Relaxed structures from a DFT study of one Fe atom on free-standing monolayer 1H-MoS2 with one S vacancy in the upper face

They can include metastable forms and reference structures, such as a clean host or a free molecule. Learned potentials proposed many of the starting structures, and made any amorphous part.

A slab (FeMo27S53, net moment 2 μB), relaxed in r2SCAN+rVV10:
81
Lattice="14.2758 8.2421 0 -14.2758 8.2421 0 0 0 17" pbc="T T F"
S 1.594 2.79 6.829
S -1.641 13.672 6.829
S 0.003 16.458 6.817
S -1.593 2.719 6.888
S -6.344 5.464 6.949
S -3.179 5.46 6.941
S -0.007 5.498 6.91
S 3.179 5.497 6.916
S 6.338 5.479 6.93
S -11.075 8.209 6.854
S -7.935 8.216 6.932
S -4.77 8.206 6.943
S -1.597 8.22 6.929
S 1.589 8.233 6.927
S 4.764 8.233 6.943
S 7.937 8.229 6.942
S 11.103 8.226 6.889
S -3.193 10.947 6.916
S -9.514 10.969 6.914
S -6.357 10.955 6.928
S -0.002 10.961 6.913
S 3.172 10.969 6.932
S 6.351 10.968 6.949
S 9.521 10.963 6.947
S -4.786 13.705 6.91
S 1.609 13.693 6.853
S 4.766 13.708 6.926
Mo 1.585 0.948 8.33
Mo -0.049 14.601 8.328
Mo 0.006 3.638 8.432
Mo 12.743 9.104 8.417
Mo -1.601 11.883 8.45
Mo -3.168 14.623 8.433
Mo 3.148 14.643 8.438
Mo -3.155 3.62 8.491
Mo 3.163 3.651 8.45
Mo -7.94 6.388 8.493
Mo -4.76 6.378 8.504
Mo -1.589 6.388 8.484
Mo 1.585 6.396 8.474
Mo 4.756 6.395 8.489
Mo 7.928 6.388 8.485
Mo -9.54 9.136 8.465
Mo -6.357 9.131 8.495
Mo -3.181 9.132 8.489
Mo -0.006 9.139 8.48
Mo 3.169 9.146 8.494
Mo 6.352 9.139 8.504
Mo 9.542 9.129 8.491
Mo -7.939 11.883 8.481
Mo -4.768 11.877 8.475
Mo 1.572 11.9 8.465
Mo 4.752 11.888 8.493
Mo 7.935 11.879 8.508
S -1.517 2.659 10.007
S 1.553 2.691 9.981
S -3.158 5.455 10.049
S 0.002 5.456 10.016
S 3.161 5.465 10.03
S 6.342 5.471 10.042
S -11.216 8.236 9.985
S -7.964 8.225 10.042
S -1.588 8.22 10.041
S 1.578 8.222 10.04
S 7.952 8.214 10.05
S 11.194 8.19 10.008
S -9.54 10.968 10.02
S -6.353 10.97 10.04
S -3.173 10.977 10.03
S -0.014 10.984 10.019
S 3.15 10.99 10.042
S -4.744 13.718 10.017
S 4.721 13.734 10.027
S -1.575 13.757 9.98
S 1.514 13.801 9.985
S -6.353 5.473 10.059
S -4.765 8.218 10.052
S 4.755 8.224 10.052
S 6.339 10.972 10.059
S 9.537 10.954 10.054
Fe 0.189 16.35 10.183

A slab (FeMo27S53, net moment 2 μB), relaxed in r2SCAN+rVV10:
81
Lattice="14.2758 8.2421 0 -14.2758 8.2421 0 0 0 17" pbc="T T F"
S -0.001 0.028 6.817
S -11.042 8.239 6.829
S 11.04 8.24 6.83
S -4.764 2.772 6.914
S -1.594 2.8 6.854
S 1.591 2.802 6.853
S 4.762 2.772 6.914
S -9.498 5.498 6.91
S -6.331 5.513 6.928
S -3.17 5.516 6.933
S -0.001 5.528 6.926
S 3.168 5.517 6.932
S 6.329 5.514 6.928
S 9.495 5.498 6.91
S -7.906 8.258 6.916
S -4.744 8.262 6.943
S -1.582 8.269 6.948
S 1.58 8.27 6.949
S 4.742 8.263 6.943
S 7.904 8.258 6.917
S -6.343 11.003 6.929
S -3.161 11.012 6.941
S -0.001 11.018 6.947
S 3.159 11.013 6.941
S 6.34 11.003 6.93
S -1.581 13.756 6.887
S 1.578 13.757 6.888
Mo -12.643 9.154 8.327
Mo 12.642 9.152 8.33
Mo -0.001 3.659 8.438
Mo -11.102 6.44 8.432
Mo 11.1 6.44 8.432
Mo -0.002 14.737 8.416
Mo -6.344 3.679 8.481
Mo -3.164 3.665 8.466
Mo 3.162 3.666 8.465
Mo 6.342 3.679 8.48
Mo -7.924 6.428 8.475
Mo -4.751 6.425 8.495
Mo -1.585 6.426 8.493
Mo 1.583 6.426 8.493
Mo 4.749 6.425 8.495
Mo 7.922 6.429 8.475
Mo -9.513 9.168 8.45
Mo -6.34 9.175 8.489
Mo -3.166 9.185 8.503
Mo -0.001 9.187 8.508
Mo 3.163 9.185 8.504
Mo 6.338 9.175 8.49
Mo 9.511 9.168 8.451
Mo -4.76 11.926 8.484
Mo 4.757 11.926 8.484
Mo -1.58 11.953 8.49
Mo 1.577 11.953 8.49
S -4.75 2.75 10.02
S -1.546 2.665 9.986
S 1.544 2.665 9.985
S 4.748 2.75 10.02
S -9.53 5.528 10.017
S -6.346 5.509 10.041
S -3.163 5.487 10.042
S -0.001 5.475 10.027
S 3.161 5.487 10.042
S 6.344 5.509 10.041
S 9.528 5.528 10.017
S -11.15 8.253 9.98
S -7.942 8.259 10.03
S 7.94 8.259 10.03
S 11.147 8.252 9.981
S -6.347 11.01 10.042
S -3.167 11.033 10.049
S 3.164 11.034 10.049
S 6.345 11.011 10.042
S -1.567 13.852 10.007
S 1.563 13.853 10.006
S -4.756 8.26 10.052
S -1.585 8.258 10.059
S 1.582 8.258 10.059
S 4.754 8.26 10.052
S -0.001 11.036 10.053
Fe 0.003 0.244 10.183

A slab (FeMo27S53), relaxed in r2SCAN+rVV10:
81
Lattice="14.2758 8.2421 0 -14.2758 8.2421 0 0 0 17" pbc="T T F"
Fe -1.618 0.94 6.264
S -1.601 2.786 7.536
S 11.075 8.237 7.542
S -1.59 13.709 7.539
S 1.598 13.697 7.528
S 0.006 16.47 7.512
S 1.605 2.738 7.559
S -4.771 2.755 7.599
S -9.509 5.49 7.596
S -6.348 5.501 7.616
S -3.185 5.514 7.606
S 0.009 5.518 7.594
S 3.179 5.493 7.616
S 6.342 5.49 7.625
S -7.937 8.247 7.618
S -4.768 8.248 7.625
S -1.59 8.247 7.614
S 1.593 8.245 7.616
S 4.76 8.236 7.626
S 7.918 8.24 7.611
S -11.102 8.259 7.559
S -9.514 10.989 7.618
S -6.353 10.984 7.625
S -3.18 10.98 7.608
S 0.003 10.976 7.6
S 3.18 10.977 7.607
S 6.343 10.984 7.615
S -4.768 13.722 7.601
Mo 0.035 14.65 9.028
Mo -1.545 0.945 9.083
Mo 1.538 0.888 9.072
Mo -3.176 3.665 9.141
Mo 0.009 3.651 9.112
Mo 9.524 9.166 9.141
Mo -1.579 11.911 9.14
Mo 1.588 11.911 9.145
Mo -3.142 14.648 9.114
Mo 3.146 14.66 9.114
Mo 3.162 3.648 9.157
Mo -6.345 3.664 9.165
Mo 6.34 3.659 9.181
Mo -7.941 6.412 9.167
Mo -4.763 6.413 9.175
Mo -1.587 6.409 9.16
Mo 1.589 6.41 9.166
Mo 4.757 6.404 9.182
Mo 7.939 6.41 9.168
Mo -9.541 9.155 9.162
Mo -6.356 9.157 9.183
Mo -3.174 9.161 9.175
Mo 0.002 9.158 9.167
Mo 3.174 9.159 9.177
Mo 6.348 9.156 9.177
Mo -4.758 11.904 9.169
Mo 4.754 11.906 9.163
S -4.744 2.741 10.711
S -1.539 2.706 10.676
S 1.531 2.668 10.674
S 4.737 2.737 10.726
S -6.353 5.494 10.726
S -3.166 5.483 10.717
S 0.001 5.47 10.699
S 3.16 5.474 10.727
S 6.353 5.495 10.734
S -11.208 8.229 10.677
S -7.96 8.238 10.729
S -4.761 8.244 10.735
S -1.583 8.238 10.724
S 1.584 8.24 10.728
S 4.76 8.241 10.736
S 7.957 8.245 10.721
S 11.198 8.247 10.655
S -6.344 10.992 10.736
S -3.157 11.008 10.72
S 0.001 11.006 10.708
S 3.163 11.006 10.721
S 6.344 10.996 10.725
S -4.722 13.751 10.704
S -1.52 13.805 10.652
S 1.551 13.803 10.67
S 4.723 13.753 10.7

A slab (FeMo27S53), relaxed in r2SCAN+rVV10:
81
Lattice="14.2758 8.2421 0 -14.2758 8.2421 0 0 0 17" pbc="T T F"
Fe 12.659 7.309 6.399
S 0.086 0.05 7.291
S 10.991 8.319 7.303
S -1.576 13.603 7.304
S -4.79 2.786 7.45
S -1.607 2.809 7.355
S 1.622 2.763 7.404
S 9.478 5.472 7.419
S -11.071 8.265 7.403
S 1.629 13.69 7.355
S 4.765 2.752 7.475
S -9.495 5.488 7.452
S -6.348 5.506 7.481
S -3.183 5.513 7.467
S 0.005 5.517 7.453
S 3.178 5.497 7.478
S 6.327 5.49 7.476
S -7.926 8.246 7.478
S -4.767 8.236 7.489
S -1.589 8.235 7.478
S 1.593 8.234 7.481
S 4.748 8.238 7.489
S 7.886 8.249 7.453
S -3.188 10.948 7.453
S 0.017 10.944 7.45
S -6.357 10.977 7.476
S 3.182 10.972 7.467
S 6.337 10.99 7.478
Mo -1.556 0.961 8.817
Mo 0.055 14.658 8.817
Mo 1.564 0.902 8.904
Mo 11.116 6.418 8.892
Mo -0.001 3.644 8.956
Mo -6.353 3.672 9.03
Mo -3.167 3.66 8.991
Mo 3.167 3.653 9.018
Mo 6.343 3.662 9.036
Mo -11.12 6.42 8.956
Mo -7.938 6.416 9.031
Mo -4.761 6.407 9.043
Mo -1.587 6.402 9.025
Mo 1.587 6.402 9.032
Mo 4.754 6.407 9.044
Mo 7.931 6.414 9.005
Mo 0.004 9.147 9.03
Mo -9.529 9.159 9.018
Mo -6.35 9.157 9.044
Mo -3.175 9.151 9.036
Mo 3.168 9.158 9.043
Mo 6.337 9.159 9.036
Mo 9.494 9.182 8.977
Mo -4.756 11.904 9.005
Mo -1.577 11.874 8.977
Mo 1.586 11.913 8.991
Mo 4.751 11.909 9.025
S 11.206 8.253 10.417
S -1.525 13.822 10.417
S -1.536 2.655 10.494
S 1.528 2.666 10.519
S 9.574 5.528 10.514
S -11.202 8.232 10.519
S 1.532 13.828 10.494
S -4.744 2.74 10.56
S 4.744 2.739 10.585
S -0.002 5.448 10.558
S -6.356 5.496 10.595
S -3.162 5.465 10.58
S 3.161 5.473 10.592
S 6.361 5.5 10.587
S -7.955 8.244 10.592
S -4.759 8.24 10.601
S -1.584 8.231 10.589
S 1.581 8.233 10.596
S 4.756 8.243 10.601
S 7.955 8.244 10.567
S -6.332 11.002 10.587
S -3.159 11.01 10.567
S 0.001 11.007 10.56
S 3.152 11.014 10.58
S 6.336 10.997 10.589
S 4.717 13.759 10.558

A slab (FeMo27S53, net moment 2 μB), relaxed in r2SCAN+rVV10:
81
Lattice="14.2758 8.2421 0 -14.2758 8.2421 0 0 0 17" pbc="T T F"
S -1.597 2.814 6.829
S 14.27 8.239 6.817
S 1.638 13.695 6.829
S 1.591 2.742 6.888
S 4.752 2.744 6.947
S -4.764 2.75 6.914
S -9.492 5.486 6.91
S -6.341 5.502 6.929
S -3.181 5.52 6.916
S 0.005 5.521 6.91
S 3.176 5.483 6.941
S 6.341 5.487 6.948
S 9.507 5.489 6.926
S -11.107 8.249 6.889
S 1.594 8.243 6.929
S 4.767 8.229 6.943
S 7.932 8.24 6.932
S 11.072 8.232 6.854
S -7.94 8.252 6.941
S -4.767 8.256 6.943
S -1.592 8.256 6.928
S -6.353 10.991 6.948
S -3.175 10.992 6.932
S -0.001 10.984 6.914
S 3.19 10.97 6.916
S 6.354 10.978 6.928
S -1.611 13.715 6.853
Mo -1.587 0.971 8.329
Mo 0.046 14.624 8.329
Mo 1.53 0.884 8.418
Mo -0.009 3.661 8.433
Mo 11.126 6.424 8.438
Mo 3.166 14.647 8.433
Mo 3.153 3.643 8.491
Mo -6.34 3.664 8.48
Mo -3.166 3.674 8.45
Mo 6.338 3.659 8.508
Mo -7.931 6.411 8.484
Mo -4.758 6.418 8.489
Mo -1.588 6.419 8.474
Mo 1.586 6.411 8.484
Mo 4.757 6.401 8.503
Mo 7.937 6.412 8.493
Mo -9.545 9.152 8.491
Mo -6.354 9.162 8.503
Mo -3.172 9.169 8.494
Mo 0.003 9.162 8.48
Mo 3.179 9.155 8.489
Mo 6.354 9.154 8.494
Mo 9.538 9.159 8.465
Mo -4.755 11.911 8.493
Mo -1.575 11.923 8.465
Mo 1.598 11.906 8.45
Mo 4.765 11.9 8.474
S -4.738 2.749 10.02
S -1.555 2.714 9.98
S 1.514 2.683 10.008
S -6.344 5.494 10.042
S -3.164 5.488 10.03
S -0.005 5.479 10.017
S 3.156 5.478 10.049
S 9.552 5.515 10.027
S -11.196 8.213 10.008
S -7.954 8.237 10.049
S -1.581 8.245 10.04
S 1.585 8.243 10.041
S 7.961 8.248 10.042
S 11.213 8.259 9.985
S -3.153 11.013 10.042
S 0.011 11.007 10.02
S 3.17 11.001 10.03
S 6.35 10.994 10.04
S 4.742 13.741 10.017
S -1.517 13.824 9.986
S 1.572 13.781 9.98
S 4.736 2.735 10.054
S 6.351 5.496 10.059
S -4.758 8.247 10.052
S 4.763 8.241 10.052
S -6.342 10.995 10.059
Fe 14.082 8.131 10.183

A slab (FeMo27S53), relaxed in r2SCAN+rVV10:
81
Lattice="14.2758 8.2421 0 -14.2758 8.2421 0 0 0 17" pbc="T T F"
Fe -12.658 7.315 6.4
S -0.088 0.058 7.286
S -10.992 8.327 7.302
S 1.575 13.608 7.301
S -1.624 2.772 7.401
S 1.605 2.815 7.354
S 4.789 2.794 7.449
S -9.479 5.48 7.417
S 11.07 8.273 7.401
S -0.019 10.95 7.449
S -1.63 13.697 7.353
S -4.767 2.759 7.473
S -6.329 5.498 7.475
S -3.179 5.505 7.477
S -0.006 5.525 7.451
S 3.182 5.52 7.466
S 6.347 5.513 7.48
S 9.494 5.495 7.451
S -4.75 8.246 7.488
S -1.595 8.242 7.48
S 1.588 8.242 7.476
S 4.766 8.243 7.488
S -7.887 8.257 7.451
S 7.925 8.253 7.477
S -6.338 10.998 7.477
S -3.184 10.979 7.466
S 3.188 10.955 7.451
S 6.356 10.985 7.475
Mo 1.553 0.968 8.816
Mo -0.055 14.665 8.815
Mo -1.564 0.911 8.901
Mo -11.117 6.425 8.891
Mo -6.344 3.67 9.035
Mo -3.168 3.66 9.016
Mo -0.001 3.652 8.954
Mo 3.165 3.667 8.99
Mo 6.352 3.68 9.029
Mo -7.932 6.422 9.004
Mo -4.756 6.414 9.043
Mo -1.588 6.41 9.03
Mo 1.586 6.409 9.023
Mo 4.76 6.415 9.042
Mo 7.937 6.423 9.03
Mo 11.12 6.427 8.954
Mo -9.495 9.189 8.975
Mo -6.338 9.167 9.035
Mo -3.169 9.165 9.041
Mo -0.005 9.154 9.029
Mo 3.174 9.158 9.034
Mo 6.349 9.164 9.043
Mo 9.527 9.166 9.016
Mo -4.752 11.917 9.024
Mo -1.587 11.92 8.99
Mo 1.576 11.881 8.975
Mo 4.754 11.911 9.004
S -11.207 8.26 10.415
S 1.524 13.828 10.415
S -1.529 2.674 10.517
S 1.533 2.663 10.492
S -9.575 5.535 10.513
S 11.202 8.24 10.517
S -1.532 13.835 10.491
S -4.745 2.747 10.583
S 4.742 2.747 10.559
S -6.363 5.507 10.585
S -3.162 5.48 10.591
S 0.001 5.455 10.556
S 3.16 5.473 10.579
S 6.354 5.503 10.595
S 9.558 5.524 10.557
S -1.583 8.24 10.594
S 1.583 8.239 10.588
S 4.758 8.248 10.6
S -7.956 8.251 10.566
S -4.757 8.25 10.6
S 7.955 8.251 10.591
S -6.337 11.005 10.588
S -3.153 11.021 10.579
S -0.002 11.014 10.558
S 3.158 11.017 10.565
S 6.331 11.009 10.585

A slab (FeMo27S53), relaxed in r2SCAN+rVV10:
81
Lattice="14.2758 8.2421 0 -14.2758 8.2421 0 0 0 17" pbc="T T F"
Fe 1.673 0.967 6.332
S -1.631 2.797 7.441
S 1.545 2.911 7.364
S -10.984 8.125 7.364
S 14.221 8.211 7.352
S 1.607 13.674 7.441
S -4.769 2.758 7.534
S 4.772 2.756 7.493
S -6.333 5.495 7.549
S -3.185 5.522 7.543
S 3.184 5.528 7.524
S 6.354 5.505 7.537
S 9.525 5.5 7.523
S -0.024 5.554 7.519
S -7.896 8.236 7.524
S 7.935 8.246 7.54
S 1.592 8.253 7.55
S 11.089 8.261 7.466
S -6.331 10.993 7.537
S -3.167 10.992 7.54
S 0.004 10.975 7.534
S 3.189 10.966 7.543
S -1.577 13.716 7.467
S 4.798 13.687 7.519
S 4.771 8.245 7.557
S -4.751 8.252 7.557
S -1.592 8.263 7.554
S 6.36 10.974 7.554
Mo 1.539 0.889 8.9
Mo -1.539 0.971 8.936
Mo 0.071 14.666 8.936
Mo -0.043 3.673 9.019
Mo 3.166 3.653 9.028
Mo 11.144 6.435 9.038
Mo -9.53 9.158 9.028
Mo 3.159 14.611 9.019
Mo -6.338 3.664 9.107
Mo -3.17 3.669 9.073
Mo 6.343 3.663 9.075
Mo -7.931 6.409 9.087
Mo -4.759 6.42 9.112
Mo -1.594 6.428 9.101
Mo 1.584 6.412 9.087
Mo 4.764 6.407 9.099
Mo 7.949 6.414 9.091
Mo -6.346 9.165 9.099
Mo -3.17 9.176 9.114
Mo 0.003 9.164 9.107
Mo 3.18 9.154 9.112
Mo 6.361 9.151 9.114
Mo 9.541 9.164 9.074
Mo -4.747 11.92 9.091
Mo -1.57 11.923 9.074
Mo 1.592 11.905 9.073
Mo 4.769 11.89 9.101
S 1.517 2.644 10.512
S -11.228 8.235 10.512
S -4.734 2.74 10.645
S -1.538 2.694 10.588
S 4.725 2.728 10.599
S -0.003 5.47 10.626
S 3.161 5.452 10.628
S 6.357 5.485 10.645
S 9.569 5.525 10.626
S -7.974 8.255 10.627
S 11.232 8.27 10.565
S -6.348 11.005 10.645
S 0.006 11.015 10.645
S 4.735 13.747 10.625
S -1.498 13.835 10.565
S 1.564 13.806 10.588
S -6.353 5.502 10.661
S -3.167 5.485 10.656
S 1.588 8.233 10.661
S 4.768 8.23 10.667
S 7.973 8.238 10.653
S -4.765 8.257 10.667
S -1.585 8.253 10.668
S -3.155 11.029 10.653
S 3.167 11 10.656
S 6.355 10.986 10.668

A slab (FeMo27S53), relaxed in r2SCAN+rVV10:
81
Lattice="14.2758 8.2421 0 -14.2758 8.2421 0 0 0 17" pbc="T T F"
S 0.004 0.019 6.817
S 1.595 2.835 6.83
S -1.639 13.718 6.829
S -4.754 2.767 6.946
S -1.593 2.766 6.886
S 4.762 2.773 6.914
S -9.509 5.512 6.926
S -6.344 5.51 6.947
S -3.178 5.506 6.94
S -0.006 5.544 6.909
S 3.179 5.543 6.916
S 6.339 5.524 6.929
S 9.49 5.509 6.909
S -11.074 8.255 6.854
S -7.934 8.262 6.932
S -4.769 8.252 6.942
S -1.596 8.266 6.929
S 1.59 8.279 6.927
S 4.764 8.279 6.942
S 7.937 8.274 6.94
S 11.104 8.271 6.886
S -6.356 11.001 6.927
S -3.192 10.993 6.916
S -0.001 11.007 6.914
S 3.173 11.015 6.931
S 6.351 11.014 6.947
S 1.609 13.738 6.853
Mo 1.585 0.992 8.33
Mo -0.047 14.647 8.329
Mo -1.534 0.908 8.414
Mo 0.007 3.684 8.432
Mo -11.128 6.446 8.438
Mo 11.108 6.427 8.432
Mo -6.34 3.682 8.506
Mo -3.155 3.666 8.489
Mo 3.164 3.696 8.451
Mo 6.338 3.687 8.48
Mo -7.939 6.434 8.492
Mo -4.759 6.424 8.503
Mo -1.588 6.433 8.483
Mo 1.586 6.442 8.474
Mo 4.756 6.44 8.489
Mo 7.929 6.434 8.483
Mo -9.539 9.182 8.465
Mo -6.356 9.177 8.494
Mo -3.18 9.178 8.489
Mo -0.005 9.185 8.48
Mo 3.17 9.191 8.494
Mo 6.352 9.184 8.503
Mo 9.543 9.175 8.489
Mo -4.767 11.923 8.474
Mo -1.6 11.929 8.45
Mo 1.574 11.945 8.465
Mo 4.753 11.933 8.492
S -1.517 2.705 10.006
S 1.553 2.737 9.981
S 4.737 2.772 10.02
S -9.554 5.538 10.026
S -3.158 5.501 10.048
S 0.003 5.501 10.016
S 3.162 5.511 10.03
S 6.343 5.517 10.041
S 9.532 5.522 10.016
S 11.194 8.236 10.006
S -11.214 8.282 9.985
S -7.963 8.27 10.042
S -1.587 8.266 10.041
S 1.579 8.268 10.04
S 7.952 8.26 10.048
S -6.352 11.016 10.04
S -3.172 11.023 10.03
S -0.013 11.029 10.019
S 3.151 11.036 10.041
S -1.574 13.804 9.98
S 1.516 13.846 9.985
S -4.738 2.758 10.052
S -6.352 5.518 10.058
S -4.765 8.264 10.051
S 4.756 8.27 10.051
S 6.34 11.017 10.058
Fe -14.093 8.157 10.183

A slab (FeMo27S53), relaxed in r2SCAN+rVV10:
81
Lattice="14.2758 8.2421 0 -14.2758 8.2421 0 0 0 17" pbc="T T F"
Fe -0.001 1.881 6.402
S -1.711 2.818 7.302
S 1.709 2.817 7.303
S -0.001 16.395 7.284
S -9.501 5.489 7.449
S -0.001 5.55 7.416
S 9.499 5.489 7.449
S -11.041 8.239 7.351
S 11.039 8.239 7.351
S -9.469 11.008 7.447
S 9.467 11.008 7.447
S -1.583 13.707 7.399
S 1.581 13.707 7.399
S -6.351 5.511 7.475
S -3.202 5.54 7.45
S 3.2 5.54 7.45
S 6.349 5.511 7.475
S -7.911 8.253 7.464
S -4.761 8.263 7.486
S -1.592 8.269 7.473
S 1.59 8.269 7.473
S 4.759 8.263 7.486
S 7.909 8.253 7.464
S -6.335 10.997 7.478
S -3.172 10.993 7.475
S -0.001 10.991 7.471
S 3.17 10.994 7.475
S 6.333 10.997 7.478
Mo -12.668 9.118 8.813
Mo 12.666 9.118 8.813
Mo -0.001 3.659 8.89
Mo -0.001 14.69 8.9
Mo -6.358 3.675 9.027
Mo -3.205 3.681 8.975
Mo 3.204 3.681 8.975
Mo 6.356 3.675 9.027
Mo -11.121 6.431 8.952
Mo -7.939 6.425 9.022
Mo -4.765 6.427 9.033
Mo -1.59 6.418 9.002
Mo 1.588 6.418 9.002
Mo 4.763 6.427 9.033
Mo 7.937 6.425 9.022
Mo 11.119 6.431 8.952
Mo -9.524 9.164 8.988
Mo -6.347 9.172 9.04
Mo -3.172 9.173 9.041
Mo -0.001 9.17 9.033
Mo 3.17 9.174 9.041
Mo 6.345 9.172 9.04
Mo 9.522 9.164 8.988
Mo -4.752 11.919 9.028
Mo -1.581 11.925 9.014
Mo 1.578 11.925 9.014
Mo 4.75 11.919 9.028
S -1.544 2.662 10.414
S 1.543 2.662 10.414
S -0.001 5.439 10.512
S -11.21 8.254 10.49
S 11.208 8.254 10.489
S -1.546 13.839 10.515
S 1.544 13.839 10.515
S -4.746 2.747 10.557
S 4.744 2.747 10.557
S -9.558 5.53 10.554
S -6.356 5.508 10.586
S -3.163 5.483 10.565
S 3.161 5.483 10.564
S 6.354 5.508 10.586
S 9.556 5.53 10.554
S -1.583 8.235 10.584
S 1.581 8.235 10.584
S -7.963 8.257 10.577
S -4.761 8.254 10.598
S 4.759 8.254 10.598
S 7.961 8.257 10.577
S -6.339 11.008 10.593
S -3.16 11.02 10.589
S -0.001 11.016 10.581
S 3.157 11.02 10.589
S 6.337 11.008 10.593

A slab (FeMo27S53), relaxed in r2SCAN+rVV10:
81
Lattice="14.2758 8.2421 0 -14.2758 8.2421 0 0 0 17" pbc="T T F"
S -0.032 0.027 6.443
S 1.603 2.752 6.44
S -11.092 8.25 6.422
S -1.592 2.731 6.532
S -9.512 5.491 6.479
S -6.335 5.487 6.513
S -3.163 5.463 6.536
S 0.012 5.501 6.488
S 3.187 5.5 6.481
S 6.354 5.496 6.492
S -7.924 8.234 6.481
S -4.747 8.221 6.505
S -1.577 8.231 6.501
S 1.599 8.251 6.491
S 4.771 8.251 6.505
S 7.949 8.252 6.534
S 11.086 8.252 6.513
S -9.504 10.986 6.472
S -6.338 10.971 6.482
S -3.159 10.976 6.486
S 0.008 10.988 6.487
S 3.169 10.999 6.492
S 6.35 10.987 6.514
S -4.764 13.719 6.482
S -1.559 13.734 6.458
S 1.56 13.748 6.45
S 9.527 10.981 6.578
Mo -12.683 9.12 7.946
Mo 0.054 3.66 8.028
Mo 3.187 3.651 8.021
Mo -11.123 6.427 8.004
Mo -7.937 6.415 8.047
Mo 1.602 6.415 8.042
Mo 4.765 6.407 8.05
Mo -6.344 9.146 8.047
Mo 12.693 9.098 8.035
Mo -9.525 9.15 8.022
Mo 0.011 9.161 8.049
Mo -7.924 11.894 8.036
Mo -4.754 11.887 8.038
Mo -1.569 11.907 8.036
Mo 1.578 11.928 8.038
Mo -3.153 14.614 8.02
Mo 0.005 14.717 7.988
Mo -3.155 3.655 8.113
Mo -4.75 6.402 8.076
Mo -1.569 6.405 8.064
Mo 7.937 6.398 8.057
Mo 9.519 9.14 8.115
Mo -3.162 9.153 8.054
Mo 3.175 9.169 8.053
Mo 6.346 9.157 8.076
Mo 4.748 11.912 8.051
Mo 7.905 11.918 8.085
S -1.424 2.716 9.64
S 1.606 2.667 9.554
S -9.549 5.517 9.585
S -6.366 5.521 9.626
S -3.148 5.505 9.641
S 0.038 5.49 9.598
S 3.179 5.476 9.595
S 6.346 5.476 9.603
S -11.17 8.233 9.564
S -7.951 8.246 9.597
S -4.754 8.247 9.614
S -1.571 8.246 9.611
S 1.596 8.245 9.605
S 4.75 8.237 9.615
S 7.918 8.212 9.639
S -9.516 10.976 9.583
S -6.343 10.978 9.597
S -3.158 10.995 9.599
S 0.008 11.001 9.6
S 3.155 11.013 9.605
S 6.309 10.996 9.627
S -4.744 13.703 9.59
S -1.531 13.777 9.573
S 1.556 13.824 9.57
S -4.826 2.787 9.696
S 11.167 8.086 9.669
Fe 11.163 10.025 10.578

A slab (FeMo27S53), relaxed in r2SCAN+rVV10:
81
Lattice="14.2758 8.2421 0 -14.2758 8.2421 0 0 0 17" pbc="T T F"
S -0.018 0.02 6.709
S 1.596 2.774 6.715
S 3.171 5.527 6.726
S 6.362 5.52 6.739
S -7.934 8.245 6.713
S 1.567 8.235 6.75
S -11.12 8.263 6.674
S 4.76 8.262 6.747
S -9.493 10.999 6.696
S -6.329 10.984 6.724
S -3.177 10.966 6.746
S -0.024 10.97 6.737
S 3.143 10.989 6.724
S -1.616 13.724 6.707
S 1.552 13.733 6.678
S 4.733 13.744 6.712
S -6.353 5.492 6.762
S -3.17 5.452 6.81
S -0.022 5.461 6.802
S 9.527 5.513 6.76
S -4.756 8.216 6.76
S -1.599 8.193 6.785
S 7.962 8.271 6.801
S 6.324 10.997 6.757
S 11.168 8.323 6.931
S 9.48 10.981 6.859
S -1.604 2.672 6.998
Mo 1.565 0.941 8.21
Mo -0.044 14.666 8.203
Mo 3.126 14.676 8.242
Mo 3.217 3.676 8.258
Mo -7.966 6.427 8.281
Mo -4.774 6.403 8.337
Mo 1.587 6.411 8.315
Mo 4.759 6.423 8.291
Mo 7.934 6.418 8.324
Mo -3.182 9.145 8.319
Mo -0.012 9.15 8.311
Mo -9.53 9.166 8.251
Mo -6.356 9.153 8.289
Mo 3.155 9.168 8.296
Mo 6.327 9.164 8.326
Mo -7.918 11.907 8.27
Mo -4.759 11.897 8.296
Mo -1.593 11.902 8.293
Mo 1.557 11.917 8.271
Mo 4.711 11.919 8.284
Mo 7.859 11.929 8.342
Mo -3.154 14.633 8.321
Mo -3.28 3.645 8.425
Mo 0.079 3.638 8.378
Mo -1.594 6.377 8.372
Mo 9.457 9.176 8.441
Mo -1.363 0.823 8.497
S 1.725 2.712 9.84
S 3.191 5.49 9.845
S 6.336 5.482 9.846
S -11.181 8.253 9.79
S -7.972 8.255 9.832
S -9.494 10.984 9.816
S -6.353 10.984 9.841
S -0.005 10.999 9.848
S 3.129 11.015 9.842
S -1.543 13.759 9.849
S 1.523 13.811 9.793
S 4.696 13.769 9.818
S -6.414 5.542 9.872
S -3.199 5.497 9.933
S 0.035 5.492 9.905
S -1.592 8.245 9.886
S 1.584 8.249 9.863
S 4.73 8.245 9.86
S 7.868 8.215 9.928
S -4.784 8.25 9.871
S -3.175 10.992 9.86
S 6.251 11.009 9.87
S -4.758 13.709 9.863
S 11.14 8.104 10.027
S 9.294 11.045 10.047
Fe -2.954 2.004 10.326
S -0.935 2.487 10.277
